Relaxed crystal structures

VF4 (P21/c), relaxed in r2SCAN+U:
{"group": "P2_1/c", "cell": {"a": 5.521, "b": 5.034, "c": 5.351, "beta": 120.79}, "sites": [["V", "2a", 0, 0, 0], ["F", "4e", 0.0944, 0.3051, 0.2511], ["F", "4e", 0.3436, 0.8876, 0.2023]]}

V2F9 (P1), relaxed in r2SCAN+U:
{"group": "P1", "cell": {"a": 4.86, "b": 4.914, "c": 6.999, "alpha": 76.81, "beta": 84.85, "gamma": 60.5}, "sites": [["V", "1a", 0, 0, 0], ["V", "1a", 0.3423, 0.221, 0.3671], ["F", "1a", 0.0327, 0.451, 0.4983], ["F", "1a", 0.0692, 0.2253, 0.1823], ["F", "1a", 0.2802, 0.6116, 0.1825], ["F", "1a", 0.3161, 0.0159, 0.8825], ["F", "1a", 0.3777, 0.8597, 0.4919], ["F", "1a", 0.6425, 0.2073, 0.4838], ["F", "1a", 0.6852, 0.9941, 0.1833], ["F", "1a", 0.7098, 0.3614, 0.8757], ["F", "1a", 0.9558, 0.7709, 0.8676]]}

CuVF8 (P-1), relaxed in r2SCAN+U:
{"group": "P-1", "cell": {"a": 5.634, "b": 4.699, "c": 5.653, "alpha": 83.9, "beta": 122.07, "gamma": 94.51}, "sites": [["V", "1a", 0, 0, 0], ["Cu", "1g", 0, 0.5, 0.5], ["F", "2i", 0.1463, 0.2283, 0.2769], ["F", "2i", 0.1412, 0.2508, 0.8172], ["F", "2i", 0.3086, 0.8158, 0.1653], ["F", "2i", 0.3033, 0.7038, 0.6591]]}

CuVF8 (P-1), relaxed in r2SCAN+U:
{"group": "P-1", "cell": {"a": 5.626, "b": 4.803, "c": 5.647, "alpha": 86.49, "beta": 121.19, "gamma": 92.46}, "sites": [["V", "1a", 0, 0, 0], ["Cu", "1g", 0, 0.5, 0.5], ["F", "2i", 0.1421, 0.2281, 0.2815], ["F", "2i", 0.1342, 0.232, 0.8225], ["F", "2i", 0.3081, 0.8161, 0.1611], ["F", "2i", 0.3156, 0.6785, 0.6659]]}

CuVF8 (C2/m), relaxed in r2SCAN+U:
{"group": "C2/m", "cell": {"a": 7.267, "b": 7.062, "c": 11.08, "beta": 96.24}, "sites": [["Cu", "4e", 0.25, 0.25, 0], ["V", "4i", 0.8102, 0, 0.2946], ["F", "8j", 0.7606, 0.1883, 0.1655], ["F", "8j", 0.8472, 0.1811, 0.3961], ["F", "4i", 0.5712, 0, 0.2919], ["F", "4i", 0.0321, 0, 0.2511], ["F", "4i", 0.6851, 0, 0.9557], ["F", "4g", 0, 0.1888, 0]]}

CuVF8 (P-1), relaxed in r2SCAN+U:
{"group": "P-1", "cell": {"a": 4.989, "b": 5.083, "c": 10.721, "alpha": 102.59, "beta": 90.03, "gamma": 91.14}, "sites": [["Cu", "1a", 0, 0, 0], ["Cu", "1e", 0.5, 0.5, 0], ["V", "2i", 0.2476, 0.4101, 0.3095], ["F", "2i", 0.0379, 0.4188, 0.7144], ["F", "2i", 0.1038, 0.1236, 0.1718], ["F", "2i", 0.1046, 0.2488, 0.4174], ["F", "2i", 0.1926, 0.2817, 0.9517], ["F", "2i", 0.3091, 0.7928, 0.9703], ["F", "2i", 0.3884, 0.5717, 0.1715], ["F", "2i", 0.3934, 0.6722, 0.4162], ["F", "2i", 0.4686, 0.7849, 0.7139]]}

NiVF8 (P-1), relaxed in r2SCAN+U:
{"group": "P-1", "cell": {"a": 4.959, "b": 5.036, "c": 10.854, "alpha": 103.97, "beta": 91.1, "gamma": 90.63}, "sites": [["Ni", "1a", 0, 0, 0], ["Ni", "1e", 0.5, 0.5, 0], ["V", "2i", 0.2585, 0.4445, 0.3102], ["F", "2i", 0.0422, 0.4133, 0.7228], ["F", "2i", 0.1251, 0.112, 0.1595], ["F", "2i", 0.1003, 0.2621, 0.4038], ["F", "2i", 0.1674, 0.2762, 0.9549], ["F", "2i", 0.2954, 0.801, 0.9598], ["F", "2i", 0.3972, 0.5833, 0.1804], ["F", "2i", 0.3843, 0.7054, 0.4269], ["F", "2i", 0.4663, 0.7689, 0.7072]]}

V2F9 (P1), relaxed in r2SCAN:
{"group": "P1", "cell": {"a": 4.928, "b": 4.854, "c": 6.998, "alpha": 76.65, "beta": 84.44, "gamma": 60.33}, "sites": [["V", "1a", 0, 0, 0], ["V", "1a", 0.3615, 0.196, 0.367], ["F", "1a", 0.0474, 0.4386, 0.492], ["F", "1a", 0.0669, 0.1983, 0.1844], ["F", "1a", 0.2948, 0.5844, 0.1831], ["F", "1a", 0.3139, 0.0112, 0.8742], ["F", "1a", 0.3919, 0.8332, 0.484], ["F", "1a", 0.6403, 0.1895, 0.4986], ["F", "1a", 0.6809, 0.9879, 0.1833], ["F", "1a", 0.7209, 0.3621, 0.8708], ["F", "1a", 0.9728, 0.7453, 0.8815]]}

CuVF8 (P21), relaxed in r2SCAN+U:
{"group": "P2_1", "cell": {"a": 5.044, "b": 4.994, "c": 10.545, "beta": 102.59}, "sites": [["Cu", "2a", 0.7526, 0, -0.0006], ["V", "2a", 0.1653, 0.2372, 0.3128], ["F", "2a", 0.8637, 0.1176, 0.1731], ["F", "2a", 0.3341, 0.3847, 0.1749], ["F", "2a", 1.0053, 0.0918, 0.4219], ["F", "2a", 0.436, 0.3636, 0.4225], ["F", "2a", 0.3266, 0.9483, 0.2796], ["F", "2a", 0.9771, 0.5297, 0.296], ["F", "2a", 0.0395, 0.1898, 0.9573], ["F", "2a", 0.4637, 0.8083, 0.0412]]}

CuVF8 (P21212), relaxed in r2SCAN+U:
{"group": "P2_12_12", "cell": {"a": 4.438, "b": 4.747, "c": 11.057}, "sites": [["Cu", "2a", 0, 0, 0.0611], ["V", "2b", 0, 0.5, 0.6831], ["F", "4c", 0.2521, 0.1741, 0.9453], ["F", "4c", 0.2523, 0.1512, 0.1838], ["F", "4c", 0.2636, 0.1544, 0.4188], ["F", "4c", 0.7153, 0.2995, 0.2957]]}
